Relaxed structures from a DFT study of Se on Si's site at the extrinsic stacking fault on (111) in SiC (F-43m)

They can include metastable forms and reference structures, such as a clean host or a free molecule. Learned potentials proposed many of the starting structures, and made any amorphous part.

A guest at one site (C120SeSi119), relaxed in r2SCAN:
240
Lattice="9.2414 -5.3355 0 0 10.671 0 0 0 25.1666" pbc="T T T"
C 4.621 -2.668 1.881
C 7.702 -2.668 1.881
C 0.001 0 1.881
C 3.081 0 1.881
C 6.161 0 1.881
C 1.541 2.668 1.881
C 4.621 2.668 1.881
C 7.702 2.668 1.881
C 0.001 5.336 1.881
C 3.081 5.336 1.881
C 6.161 5.335 1.881
C 1.541 8.004 1.881
Si 6.162 -3.557 2.507
Si 1.541 -0.889 2.507
Si 4.621 -0.889 2.507
Si 7.702 -0.889 2.507
Si 0.001 1.778 2.507
Si 3.081 1.778 2.507
Si 6.161 1.778 2.507
Si 1.541 4.446 2.507
Si 4.621 4.446 2.507
Si 7.702 4.446 2.507
Si 0.001 7.114 2.507
Si 3.081 7.114 2.507
C 6.162 -3.557 4.393
C 1.541 -0.889 4.394
C 4.621 -0.889 4.394
C 7.702 -0.889 4.393
C 0.001 1.778 4.394
C 3.081 1.778 4.394
C 6.161 1.778 4.393
C 1.541 4.446 4.394
C 4.621 4.446 4.393
C 7.702 4.446 4.394
C 0.001 7.114 4.393
C 3.081 7.114 4.393
Si 7.702 -4.446 5.02
Si 3.081 -1.778 5.02
Si 6.161 -1.778 5.019
Si 1.541 0.889 5.021
Si 4.621 0.889 5.02
Si 7.702 0.889 5.018
Si 0.001 3.557 5.02
Si 3.081 3.557 5.02
Si 6.162 3.557 5.019
Si 1.541 6.225 5.019
Si 4.621 6.225 5.018
Si 0 8.893 5.02
C 7.702 -4.446 6.907
C 3.081 -1.779 6.907
C 6.161 -1.778 6.905
C 1.541 0.889 6.909
C 4.621 0.889 6.907
C 7.702 0.889 6.904
C 0 3.557 6.907
C 3.081 3.557 6.907
C 6.162 3.557 6.905
C 1.541 6.224 6.905
C 4.621 6.225 6.904
C 0 8.892 6.907
Si 4.621 -2.669 7.531
Si 7.7 -2.667 7.531
Si 0 0 7.534
Si 3.081 0 7.534
Si 6.163 0.001 7.531
Si 1.541 2.668 7.534
Si 4.623 2.669 7.531
Si 7.701 2.666 7.531
Si -0.001 5.336 7.531
Si 3.082 5.336 7.531
Si 6.16 5.336 7.531
Si 1.541 8.002 7.531
C 7.699 -2.666 9.416
C 3.082 -0.001 9.422
C 6.164 0.001 9.417
C 9.24 0.002 9.417
C 1.541 2.669 9.422
C 4.624 2.669 9.416
C 7.701 2.665 9.417
C 3.083 5.337 9.417
C 6.159 5.336 9.417
C 9.24 5.335 9.422
C 1.541 8 9.416
C 4.622 8.001 9.417
Si 9.236 -3.554 10.048
Si 4.628 -0.893 10.045
Si 3.086 1.782 10.048
Si 7.695 4.442 10.045
Si 1.541 4.454 10.045
Si 1.541 9.775 10.048
Si 6.162 -3.558 10.051
Si 7.702 -0.889 10.051
Si 6.161 1.778 10.051
Si 4.62 4.446 10.051
Si 0 7.114 10.051
Si 3.081 7.114 10.051
C 9.229 -3.55 11.94
C 4.634 -0.896 11.93
C 7.703 -0.888 11.947
C 3.094 1.786 11.94
C 6.161 1.777 11.947
C 9.24 1.78 11.947
C 4.619 4.447 11.947
C 7.689 4.439 11.93
C 1.541 4.461 11.93
C 3.083 7.115 11.947
C 6.162 7.112 11.947
C 1.541 9.767 11.94
Si 3.087 -0.004 12.536
Si 1.541 2.675 12.536
Si 9.236 5.332 12.536
Si 4.623 -2.669 12.569
Si 7.698 -2.665 12.572
Si 6.163 -0.001 12.569
Si 4.625 2.67 12.572
Si 7.7 2.667 12.569
Si 0.001 5.338 12.569
Si 3.081 5.338 12.569
Si 6.16 5.334 12.569
Si 1.541 7.999 12.572
C 3.238 -0.091 14.435
C 1.541 2.849 14.435
C 9.085 5.245 14.435
C 7.705 -2.67 14.466
C 6.176 -0.005 14.46
C 9.239 0.015 14.46
C 4.618 2.666 14.466
C 7.691 2.658 14.46
C 6.147 5.331 14.46
C 3.084 5.35 14.46
C 1.541 8.007 14.466
C 4.632 7.993 14.46
Se 1.541 0.889 14.559
Si 6.16 -1.778 15.102
Si 9.213 -1.743 15.123
Si 4.666 0.897 15.123
Si 7.702 0.889 15.097
Si 9.226 3.514 15.123
Si 3.11 3.592 15.123
Si 6.162 3.558 15.102
Si 1.541 6.223 15.102
Si 4.621 6.225 15.097
Si 7.657 6.232 15.123
Si 3.097 8.85 15.123
C 7.697 -4.442 17
C 6.159 -1.777 16.994
C 9.236 -1.777 17
C 4.626 0.893 17
C 7.702 0.889 16.992
C 3.087 3.559 17
C 6.164 3.559 16.993
C 1.541 6.222 16.994
C 4.621 6.225 16.992
C 0.002 8.887 17
C 3.08 8.887 17
C 1.541 0.889 17.053
Si 4.621 -2.668 17.625
Si 7.699 -2.666 17.627
Si 0.017 0.01 17.613
Si 3.064 0.01 17.613
Si 6.162 0 17.625
Si 1.541 2.648 17.613
Si 4.624 2.669 17.627
Si 7.701 2.667 17.625
Si 0 5.336 17.625
Si 3.081 5.336 17.625
Si 6.161 5.336 17.625
Si 1.541 8.001 17.627
C 4.623 -2.669 19.509
C 7.701 -2.668 19.51
C 3.088 -0.004 19.511
C 6.163 -0.001 19.509
C 1.541 2.676 19.511
C 4.622 2.668 19.51
C 7.7 2.667 19.509
C 0 5.337 19.509
C 3.081 5.337 19.509
C 6.16 5.335 19.509
C 9.235 5.332 19.511
C 1.541 8.003 19.51
Si 6.162 -3.558 20.136
Si 1.541 -0.886 20.133
Si 4.622 -0.889 20.137
Si 7.703 -0.889 20.136
Si 0.003 1.777 20.133
Si 3.078 1.777 20.133
Si 6.161 1.778 20.136
Si 1.541 4.447 20.137
Si 4.62 4.446 20.136
Si 7.701 4.446 20.137
Si 0 7.115 20.136
Si 3.081 7.115 20.136
C 6.162 -3.558 22.022
C 1.541 -0.889 22.021
C 4.623 -0.89 22.024
C 7.702 -0.889 22.022
C 0 1.779 22.021
C 3.081 1.779 22.021
C 6.161 1.778 22.022
C 1.541 4.449 22.024
C 4.621 4.446 22.022
C 7.699 4.445 22.024
C 0 7.115 22.022
C 3.081 7.115 22.022
Si 7.702 -4.447 22.648
Si 3.081 -1.778 22.648
Si 6.162 -1.779 22.649
Si 1.541 0.889 22.647
Si 4.621 0.889 22.648
Si 7.702 0.889 22.648
Si 0.001 3.557 22.648
Si 3.08 3.557 22.648
Si 6.161 3.557 22.649
Si 1.541 6.226 22.649
Si 4.621 6.225 22.648
Si 0 8.893 22.648
C 7.702 -4.446 24.535
C 3.081 -1.778 24.535
C 6.162 -1.779 24.536
C 1.541 0.889 24.535
C 4.621 0.889 24.535
C 7.702 0.889 24.535
C 0.001 3.557 24.535
C 3.081 3.557 24.535
C 6.161 3.557 24.536
C 1.541 6.226 24.536
C 4.621 6.225 24.535
C 0 8.893 24.535
Si 4.621 -2.668 25.161
Si 7.702 -2.668 25.161
Si 0.001 0 25.161
Si 3.081 0 25.161
Si 6.161 0 25.161
Si 1.541 2.668 25.161
Si 4.621 2.667 25.161
Si 7.701 2.668 25.161
Si 0.001 5.336 25.161
Si 3.081 5.336 25.161
Si 6.161 5.335 25.161
Si 1.541 8.004 25.161

A guest at one site (C120SeSi119), relaxed in r2SCAN:
240
Lattice="9.2414 -5.3355 0 0 10.671 0 0 0 25.1666" pbc="T T T"
C 7.7 -2.669 1.88
C 3.079 -0.001 1.881
C 6.16 -0.001 1.88
C 9.24 -0.001 1.88
C 1.539 2.667 1.881
C 4.619 2.667 1.88
C 7.7 2.667 1.88
C 3.079 5.335 1.88
C 6.159 5.334 1.88
C 9.24 5.334 1.88
C 1.539 8.003 1.88
C 4.619 8.002 1.88
Si 9.24 -3.558 2.508
Si 4.619 -0.89 2.507
Si 7.7 -0.891 2.507
Si 3.079 1.778 2.508
Si 6.16 1.777 2.507
Si 9.24 1.778 2.507
Si 1.539 4.445 2.507
Si 4.619 4.445 2.507
Si 7.7 4.445 2.507
Si 3.079 7.113 2.507
Si 6.16 7.113 2.507
Si 1.539 9.781 2.508
C 9.24 -3.559 4.393
C 4.619 -0.891 4.393
C 7.699 -0.891 4.393
C 3.079 1.777 4.393
C 6.159 1.777 4.393
C 9.239 1.777 4.392
C 1.538 4.445 4.393
C 4.619 4.445 4.393
C 7.699 4.445 4.393
C 3.078 7.113 4.393
C 6.159 7.113 4.392
C 1.538 9.781 4.393
Si 6.159 -1.78 5.02
Si 9.239 -1.78 5.02
Si 1.538 0.888 5.021
Si 4.619 0.888 5.021
Si 7.699 0.888 5.019
Si 3.078 3.556 5.021
Si 6.159 3.555 5.02
Si 9.239 3.555 5.02
Si 1.538 6.223 5.02
Si 4.618 6.223 5.019
Si 7.699 6.223 5.02
Si 3.078 8.891 5.02
C 6.158 -1.781 6.905
C 9.239 -1.78 6.906
C 1.537 0.887 6.907
C 4.618 0.887 6.907
C 7.699 0.887 6.904
C 3.078 3.555 6.907
C 6.158 3.555 6.906
C 9.239 3.554 6.905
C 1.537 6.223 6.905
C 4.618 6.223 6.904
C 7.698 6.223 6.905
C 3.078 8.891 6.906
Si 7.698 -2.67 7.533
Si 3.078 -0.002 7.533
Si 6.16 -0.002 7.531
Si 9.238 -0.001 7.532
Si 1.537 2.666 7.533
Si 4.618 2.666 7.534
Si 7.698 2.665 7.532
Si 3.078 5.335 7.531
Si 6.157 5.334 7.532
Si 9.237 5.333 7.531
Si 1.537 8.001 7.533
Si 4.618 8.001 7.532
C 7.697 -2.67 9.418
C 3.077 -0.004 9.42
C 6.161 -0.002 9.416
C 9.237 -0.001 9.417
C 1.536 2.666 9.42
C 4.618 2.666 9.42
C 7.698 2.663 9.415
C 3.079 5.336 9.416
C 6.155 5.334 9.415
C 9.234 5.331 9.414
C 1.536 8 9.418
C 4.618 8 9.417
Si 9.233 -3.565 10.049
Si 4.624 -0.894 10.044
Si 3.077 1.776 10.047
Si 7.693 4.441 10.05
Si 1.538 4.451 10.044
Si 1.53 9.778 10.049
Si 7.7 -0.892 10.052
Si 6.159 1.775 10.051
Si 9.237 1.778 10.053
Si 4.617 4.446 10.051
Si 3.077 7.114 10.052
Si 6.158 7.11 10.053
C 9.232 -3.565 11.938
C 4.63 -0.896 11.934
C 7.702 -0.892 11.945
C 3.075 1.775 11.947
C 6.159 1.773 11.942
C 9.238 1.778 11.945
C 4.615 4.446 11.942
C 7.691 4.44 11.929
C 1.54 4.457 11.934
C 3.078 7.116 11.945
C 6.159 7.111 11.945
C 1.528 9.777 11.938
Si 3.076 -0.021 12.517
Si 1.52 2.674 12.517
Si 7.7 -2.672 12.573
Si 6.165 -0.001 12.573
Si 9.238 0.002 12.57
Si 4.624 2.67 12.566
Si 7.697 2.67 12.573
Si 3.082 5.339 12.573
Si 6.16 5.33 12.573
Si 9.229 5.328 12.599
Si 1.536 8.004 12.573
Si 4.621 7.999 12.57
C 3.205 -0.102 14.384
C 4.635 2.676 14.446
C 1.514 2.826 14.384
C 9.159 5.288 14.427
C 4.629 -2.673 14.46
C 7.694 -2.673 14.461
C 6.182 -0.005 14.461
C 7.698 2.654 14.46
C 0 5.345 14.46
C 6.147 5.339 14.46
C 3.087 5.356 14.461
C 1.532 7.999 14.461
Si 6.162 -1.78 15.093
Si 9.197 -1.756 15.093
Si 4.655 0.903 15.098
Si 7.705 0.893 15.09
Si 3.11 3.58 15.098
Si 6.172 3.563 15.08
Si 9.232 3.581 15.076
Si 1.539 6.226 15.093
Si 4.626 6.226 15.09
Si 7.717 6.205 15.076
Si 3.078 8.843 15.093
Se 2.019 1.166 15.269
C 3.08 -1.777 16.989
C 6.163 -1.78 16.99
C 4.633 0.881 16.994
C 7.705 0.887 16.988
C 0.001 3.555 16.989
C 3.08 3.571 16.994
C 6.161 3.557 16.981
C 9.239 3.552 16.982
C 1.54 6.227 16.99
C 4.621 6.228 16.988
C 7.696 6.225 16.982
C 1.541 0.89 17.128
Si 4.626 -2.67 17.615
Si 7.7 -2.675 17.613
Si 6.173 -0.005 17.619
Si 4.623 2.669 17.611
Si 7.7 2.666 17.608
Si 0.001 5.341 17.615
Si 3.082 5.348 17.619
Si 6.159 5.335 17.608
Si 9.203 5.313 17.614
Si 1.534 8.005 17.613
Si 3.124 -0.021 17.666
Si 1.544 2.715 17.666
C 4.622 -2.667 19.505
C 7.702 -2.669 19.503
C 3.089 -0.005 19.531
C 6.165 -0.002 19.508
C 1.54 2.677 19.531
C 4.621 2.668 19.502
C 7.7 2.668 19.5
C 0.001 5.336 19.505
C 3.081 5.34 19.508
C 6.161 5.334 19.5
C 9.24 5.334 19.507
C 1.54 8.004 19.503
Si 9.237 -3.558 20.138
Si 4.632 -0.895 20.145
Si 7.704 -0.891 20.134
Si 3.087 1.782 20.143
Si 6.163 1.778 20.131
Si 9.24 1.78 20.131
Si 4.621 4.448 20.131
Si 7.698 4.444 20.133
Si 1.541 4.459 20.145
Si 3.081 7.117 20.134
Si 6.162 7.112 20.131
Si 1.537 9.778 20.138
C 6.161 -3.558 22.018
C 1.539 -0.89 22.022
C 4.624 -0.891 22.027
C 7.703 -0.891 22.02
C -0.001 1.778 22.022
C 3.082 1.779 22.025
C 6.161 1.778 22.018
C 4.621 4.446 22.018
C 7.7 4.445 22.02
C 1.541 4.45 22.027
C 0 7.115 22.018
C 3.08 7.116 22.02
Si 3.081 -1.779 22.65
Si 1.54 0.889 22.649
Si 7.701 0.889 22.646
Si 0 3.557 22.65
Si 6.16 3.556 22.647
Si 9.24 3.557 22.648
Si 4.621 6.225 22.646
Si 7.7 6.223 22.648
Si 6.164 -1.781 22.65
Si 4.623 0.889 22.65
Si 3.081 3.559 22.65
Si 1.54 6.228 22.65
C 3.08 -1.779 24.535
C 6.162 -1.78 24.535
C 1.54 0.889 24.534
C 4.621 0.889 24.535
C 7.701 0.889 24.533
C 0 3.556 24.535
C 3.08 3.557 24.535
C 6.16 3.556 24.533
C 9.24 3.556 24.534
C 1.54 6.226 24.535
C 4.62 6.224 24.533
C 7.7 6.224 24.534
Si 4.62 -2.669 25.161
Si 7.701 -2.669 25.162
Si 3.08 0 25.162
Si 6.161 -0.001 25.161
Si 1.54 2.667 25.162
Si 4.62 2.667 25.162
Si 7.7 2.667 25.161
Si -0.001 5.335 25.161
Si 3.08 5.336 25.161
Si 6.16 5.335 25.161
Si 9.24 5.335 25.161
Si 1.539 8.004 25.162

A guest at one site (C120SeSi119), relaxed in r2SCAN:
240
Lattice="9.2414 -5.3355 0 0 10.671 0 0 0 25.1666" pbc="T T T"
C 7.7 -2.669 1.879
C 3.078 -0.001 1.88
C 6.159 -0.002 1.879
C 9.24 -0.001 1.879
C 1.538 2.666 1.88
C 4.618 2.666 1.879
C 7.699 2.666 1.879
C 3.078 5.334 1.879
C 6.159 5.334 1.879
C 9.239 5.334 1.88
C 1.538 8.002 1.879
C 4.619 8.002 1.879
Si 9.24 -3.558 2.507
Si 4.619 -0.891 2.507
Si 7.699 -0.891 2.506
Si 3.078 1.777 2.507
Si 6.159 1.777 2.506
Si 9.24 1.778 2.506
Si 1.538 4.445 2.507
Si 4.618 4.445 2.506
Si 7.699 4.445 2.507
Si 3.078 7.113 2.506
Si 6.159 7.113 2.506
Si 1.538 9.781 2.507
C 9.24 -3.558 4.394
C 4.619 -0.891 4.394
C 7.7 -0.891 4.392
C 3.078 1.777 4.394
C 6.159 1.777 4.392
C 9.24 1.778 4.392
C 1.539 4.445 4.394
C 4.618 4.445 4.392
C 7.699 4.445 4.394
C 3.079 7.113 4.392
C 6.16 7.113 4.392
C 1.539 9.781 4.394
Si 6.16 -1.78 5.02
Si 9.24 -1.78 5.021
Si 1.539 0.888 5.022
Si 4.619 0.888 5.021
Si 7.7 0.888 5.018
Si 3.079 3.556 5.021
Si 6.158 3.555 5.02
Si 9.24 3.556 5.021
Si 1.539 6.225 5.02
Si 4.619 6.224 5.018
Si 7.7 6.223 5.021
Si 3.079 8.892 5.021
C 6.161 -1.78 6.907
C 1.539 0.888 6.911
C 4.619 0.888 6.908
C 7.7 0.888 6.902
C -0.001 3.556 6.908
C 3.079 3.556 6.908
C 6.158 3.555 6.907
C 9.24 3.556 6.908
C 1.539 6.225 6.907
C 4.62 6.224 6.902
C 7.7 6.223 6.908
C 3.079 8.892 6.908
Si 7.701 -2.67 7.535
Si 3.079 -0.001 7.537
Si 6.162 -0.001 7.531
Si 9.239 0.001 7.531
Si 1.539 2.667 7.537
Si 4.618 2.666 7.535
Si 7.699 2.665 7.531
Si 3.08 5.336 7.531
Si 6.158 5.334 7.531
Si 9.24 5.334 7.537
Si 1.539 8.004 7.535
Si 4.621 8 7.531
C 7.702 -2.67 9.423
C 3.081 -0.002 9.426
C 6.164 -0.001 9.415
C 9.238 0.003 9.415
C 1.539 2.669 9.426
C 4.617 2.665 9.424
C 7.698 2.664 9.416
C 3.082 5.338 9.415
C 6.156 5.334 9.416
C 9.239 5.334 9.427
C 1.539 8.005 9.423
C 4.622 7.999 9.415
Si 4.629 -0.896 10.042
Si 7.691 4.44 10.043
Si 1.539 4.457 10.042
Si 1.539 -0.89 10.059
Si 7.703 -0.89 10.052
Si 0 1.777 10.059
Si 3.078 1.777 10.06
Si 6.158 1.775 10.052
Si 9.239 1.78 10.052
Si 4.617 4.445 10.052
Si 3.081 7.116 10.052
Si 6.161 7.111 10.052
C 4.641 -0.903 11.926
C 7.708 -0.892 11.945
C 6.155 1.772 11.945
C 9.238 1.785 11.945
C 4.613 4.444 11.945
C 7.681 4.434 11.929
C 1.539 4.47 11.926
C 3.082 7.12 11.945
C 6.165 7.107 11.945
C 1.54 -0.886 11.961
C 0.003 1.776 11.961
C 3.075 1.775 11.963
Si 7.7 -2.668 12.578
Si 3.112 -0.021 12.551
Si 6.171 -0.006 12.572
Si 9.239 0.011 12.572
Si 1.538 2.705 12.551
Si 4.619 2.667 12.578
Si 7.691 2.66 12.572
Si 3.081 5.346 12.572
Si 6.15 5.33 12.572
Si 9.211 5.318 12.55
Si 1.539 8.002 12.578
Si 4.629 7.995 12.572
C 3.299 -0.133 14.412
C 1.534 2.921 14.412
C 9.033 5.215 14.418
C 7.703 -2.671 14.466
C 6.194 -0.008 14.457
C 9.228 0.034 14.457
C 7.677 2.644 14.458
C 4.614 2.664 14.466
C 6.128 5.326 14.458
C 3.09 5.368 14.457
C 1.539 8.006 14.466
C 4.644 7.974 14.457
Se 1.536 0.887 15.04
Si 6.162 -1.782 15.09
Si 9.217 -1.726 15.097
Si 4.674 0.879 15.096
Si 7.7 0.89 15.09
Si 9.207 3.511 15.099
Si 3.098 3.607 15.097
Si 6.155 3.554 15.091
Si 1.538 6.227 15.09
Si 4.621 6.222 15.09
Si 7.644 6.218 15.099
Si 3.115 8.845 15.097
C 6.158 -1.78 16.987
C 9.234 -1.771 16.988
C 4.626 0.886 16.988
C 7.698 0.888 16.988
C 9.234 3.548 16.989
C 3.081 3.563 16.988
C 6.158 3.555 16.988
C 1.538 6.223 16.987
C 4.618 6.223 16.988
C 7.69 6.222 16.989
C 3.084 8.883 16.988
C 1.535 0.886 17.091
Si 7.697 -2.668 17.614
Si 3.106 -0.019 17.621
Si 6.164 -0.004 17.617
Si 9.238 0.006 17.617
Si 1.536 2.699 17.621
Si 4.62 2.667 17.614
Si 7.693 2.662 17.618
Si 3.079 5.34 17.617
Si 6.152 5.331 17.618
Si 9.209 5.317 17.624
Si 1.538 7.999 17.614
Si 4.624 7.997 17.617
C 7.699 -2.67 19.501
C 3.082 -0.004 19.504
C 6.16 -0.003 19.504
C 9.239 0.001 19.504
C 1.537 2.671 19.504
C 4.617 2.666 19.501
C 7.696 2.665 19.504
C 3.077 5.336 19.504
C 6.156 5.332 19.504
C 9.234 5.331 19.506
C 1.538 8.002 19.501
C 4.62 8 19.504
Si 9.237 -3.558 20.13
Si 4.623 -0.894 20.134
Si 7.7 -0.891 20.131
Si 3.079 1.778 20.129
Si 6.157 1.776 20.131
Si 9.238 1.778 20.132
Si 4.616 4.444 20.131
Si 7.693 4.441 20.135
Si 1.538 4.451 20.135
Si 3.078 7.113 20.131
Si 6.159 7.111 20.132
Si 1.537 9.778 20.13
C 9.239 -3.559 22.016
C 4.619 -0.891 22.019
C 7.699 -0.891 22.018
C 3.078 1.777 22.016
C 6.158 1.776 22.018
C 9.239 1.778 22.018
C 1.538 4.446 22.019
C 4.617 4.444 22.018
C 7.697 4.444 22.02
C 3.078 7.113 22.018
C 6.159 7.112 22.018
C 1.538 9.78 22.016
Si 6.159 -1.781 22.646
Si 9.239 -1.78 22.646
Si 1.538 0.888 22.644
Si 4.618 0.887 22.645
Si 7.699 0.888 22.645
Si 3.078 3.555 22.645
Si 6.157 3.555 22.646
Si 9.239 3.555 22.646
Si 1.538 6.224 22.646
Si 4.618 6.223 22.645
Si 7.699 6.223 22.646
Si 3.078 8.891 22.646
C 6.159 -1.78 24.532
C 9.239 -1.78 24.532
C 1.538 0.888 24.531
C 4.618 0.888 24.532
C 7.699 0.888 24.531
C 3.078 3.555 24.532
C 6.158 3.555 24.532
C 9.239 3.556 24.532
C 1.538 6.224 24.532
C 4.618 6.223 24.531
C 7.699 6.223 24.532
C 3.078 8.891 24.532
Si 7.699 -2.669 25.16
Si 3.078 -0.001 25.159
Si 6.159 -0.002 25.159
Si 9.239 -0.001 25.159
Si 1.538 2.666 25.159
Si 4.618 2.666 25.159
Si 7.699 2.666 25.159
Si 3.078 5.334 25.159
Si 6.159 5.334 25.159
Si 9.239 5.334 25.159
Si 1.538 8.002 25.16
Si 4.619 8.002 25.159

A guest at one site (C120SeSi119), relaxed in r2SCAN:
240
Lattice="9.2414 -5.3355 0 0 10.671 0 0 0 25.1666" pbc="T T T"
C 4.621 -2.666 1.881
C 7.701 -2.666 1.881
C 0 0.002 1.882
C 3.08 0.002 1.881
C 6.161 0.002 1.88
C 1.54 2.669 1.882
C 4.62 2.669 1.881
C 7.701 2.67 1.881
C 0 5.338 1.881
C 3.08 5.337 1.881
C 6.161 5.337 1.881
C 1.541 8.006 1.881
Si 6.161 -3.556 2.508
Si 1.541 -0.887 2.509
Si 4.621 -0.888 2.508
Si 7.702 -0.888 2.508
Si 0 1.78 2.509
Si 3.081 1.78 2.509
Si 6.161 1.78 2.508
Si 1.541 4.448 2.509
Si 4.621 4.447 2.508
Si 7.701 4.448 2.509
Si 0.001 7.116 2.508
Si 3.081 7.116 2.508
C 6.164 -3.557 4.394
C 1.543 -0.888 4.396
C 4.623 -0.889 4.395
C 7.704 -0.889 4.394
C 0.002 1.779 4.396
C 3.082 1.779 4.396
C 6.163 1.779 4.394
C 1.543 4.447 4.396
C 4.623 4.446 4.394
C 7.703 4.446 4.396
C 0.003 7.115 4.394
C 3.083 7.115 4.394
Si 7.704 -4.446 5.022
Si 3.083 -1.778 5.022
Si 6.164 -1.779 5.02
Si 1.543 0.89 5.024
Si 4.623 0.889 5.022
Si 7.705 0.89 5.019
Si 0.003 3.557 5.022
Si 3.083 3.557 5.022
Si 6.163 3.556 5.022
Si 1.543 6.226 5.022
Si 4.624 6.224 5.019
Si 0.003 8.893 5.022
C 7.706 -4.448 6.91
C 3.085 -1.779 6.909
C 6.167 -1.78 6.907
C 1.545 0.889 6.912
C 4.625 0.888 6.909
C 7.708 0.889 6.904
C 0.005 3.557 6.91
C 3.085 3.556 6.91
C 6.164 3.555 6.909
C 1.545 6.226 6.909
C 4.626 6.222 6.904
C 0.004 8.892 6.91
Si 4.626 -2.672 7.53
Si 7.706 -2.669 7.535
Si 0.005 -0.001 7.538
Si 3.086 -0.001 7.538
Si 6.169 0 7.53
Si 1.545 2.667 7.538
Si 4.624 2.666 7.537
Si 7.706 2.666 7.534
Si 0.005 5.336 7.533
Si 3.086 5.336 7.534
Si 6.165 5.334 7.533
Si 1.546 8.004 7.537
C 7.708 -2.67 9.423
C 0.006 -0.002 9.427
C 3.091 -0.004 9.426
C 6.175 0 9.412
C 1.547 2.667 9.427
C 4.625 2.665 9.425
C 7.706 2.664 9.42
C 0.007 5.337 9.419
C 3.088 5.336 9.42
C 6.165 5.332 9.419
C 1.547 8.004 9.425
C 4.629 7.994 9.412
Si 4.643 -0.9 10.036
Si 7.702 4.441 10.047
Si 1.547 4.452 10.047
Si 6.168 -3.562 10.052
Si 1.549 -0.89 10.061
Si 7.711 -0.89 10.052
Si 0.005 1.777 10.055
Si 3.087 1.774 10.061
Si 6.166 1.775 10.054
Si 4.625 4.444 10.054
Si 0.006 7.115 10.054
Si 3.088 7.114 10.054
C 4.661 -0.91 11.909
C 7.718 -0.891 11.944
C 6.163 1.774 11.948
C 4.621 4.443 11.947
C 7.695 4.437 11.938
C 1.547 4.46 11.937
C 0.005 7.118 11.947
C 3.088 7.117 11.948
C 6.173 7.104 11.944
C 1.551 -0.884 11.963
C 0.005 1.778 11.956
C 3.083 1.77 11.963
Si 1.542 2.688 12.547
Si 9.227 5.327 12.547
Si 4.638 -2.677 12.572
Si 7.702 -2.666 12.577
Si 3.138 -0.032 12.558
Si 6.18 -0.007 12.572
Si 4.624 2.665 12.58
Si 7.701 2.662 12.573
Si 0.005 5.344 12.574
Si 3.087 5.342 12.573
Si 6.158 5.329 12.575
Si 1.547 8.005 12.58
C 3.38 -0.172 14.37
C 1.504 2.859 14.433
C 9.062 5.275 14.433
C 7.697 -2.664 14.465
C 6.22 0 14.458
C 4.615 2.661 14.468
C 7.692 2.663 14.46
C 3.082 5.35 14.46
C 6.134 5.321 14.461
C 0 5.37 14.461
C 1.545 8.014 14.467
C 4.651 7.955 14.458
Si 6.159 -1.776 15.088
Si 9.202 -1.721 15.106
Se 1.496 0.918 15.068
Si 4.68 0.866 15.084
Si 7.716 0.9 15.092
Si 9.222 3.531 15.104
Si 3.095 3.589 15.104
Si 6.156 3.554 15.094
Si 1.542 6.233 15.095
Si 4.621 6.21 15.092
Si 7.634 6.233 15.106
Si 3.132 8.855 15.084
C 3.081 -1.779 16.983
C 6.154 -1.773 16.987
C 9.226 -1.76 16.995
C 4.623 0.891 16.983
C 7.698 0.898 16.99
C 3.073 3.563 16.993
C 6.154 3.56 16.99
C 9.234 3.563 16.993
C 1.535 6.231 16.991
C 4.613 6.225 16.99
C 7.68 6.231 16.995
C 1.507 0.91 17.107
Si 4.618 -2.666 17.615
Si 7.689 -2.659 17.62
Si 3.097 -0.008 17.612
Si 6.159 0.004 17.615
Si 9.234 0.016 17.622
Si 1.524 2.712 17.639
Si 4.616 2.668 17.614
Si 7.691 2.671 17.62
Si 3.074 5.345 17.62
Si 6.144 5.336 17.622
Si 9.197 5.33 17.639
Si 1.54 8.009 17.614
C 4.616 -2.664 19.503
C 7.694 -2.662 19.506
C 3.074 0.005 19.5
C 6.157 0.004 19.503
C 9.236 0.009 19.508
C 1.532 2.682 19.516
C 4.614 2.671 19.502
C 7.694 2.673 19.506
C 3.074 5.342 19.506
C 6.151 5.338 19.508
C 9.226 5.338 19.516
C 1.535 8.01 19.502
Si 6.154 -3.553 20.134
Si 9.232 -3.55 20.137
Si 1.533 -0.886 20.132
Si 4.618 -0.886 20.132
Si 7.696 -0.883 20.134
Si 3.075 1.785 20.132
Si 6.154 1.782 20.132
Si 9.236 1.786 20.134
Si 4.612 4.449 20.134
Si 7.687 4.447 20.142
Si 1.534 4.46 20.142
Si 3.075 7.12 20.132
C 6.156 -3.553 22.02
C 9.236 -3.552 22.022
C 1.536 -0.885 22.018
C 4.616 -0.885 22.018
C 7.697 -0.885 22.02
C 3.075 1.782 22.018
C 6.156 1.782 22.019
C 9.237 1.784 22.02
C 4.615 4.449 22.02
C 7.694 4.449 22.025
C 1.535 4.453 22.025
C 3.076 7.119 22.019
Si 7.696 -4.443 22.649
Si 3.077 -1.774 22.647
Si 6.157 -1.775 22.647
Si 9.237 -1.774 22.65
Si 1.536 0.893 22.647
Si 4.616 0.893 22.647
Si 7.697 0.894 22.647
Si 3.075 3.561 22.648
Si 6.155 3.56 22.65
Si 9.237 3.561 22.648
Si 1.536 6.231 22.65
Si 4.616 6.228 22.647
C 7.699 -4.443 24.535
C 3.078 -1.775 24.533
C 6.159 -1.776 24.533
C 9.239 -1.775 24.535
C 1.538 0.892 24.534
C 4.618 0.892 24.533
C 7.699 0.892 24.534
C 3.078 3.559 24.534
C 6.158 3.559 24.535
C 9.239 3.561 24.534
C 1.538 6.229 24.535
C 4.618 6.227 24.534
Si 9.24 -5.332 25.162
Si 4.619 -2.665 25.161
Si 7.699 -2.665 25.162
Si 3.078 0.003 25.161
Si 6.159 0.003 25.161
Si 9.239 0.003 25.161
Si 1.538 2.67 25.162
Si 4.618 2.67 25.162
Si 7.699 2.671 25.161
Si 3.078 5.338 25.162
Si 6.158 5.338 25.161
Si 1.539 8.007 25.162
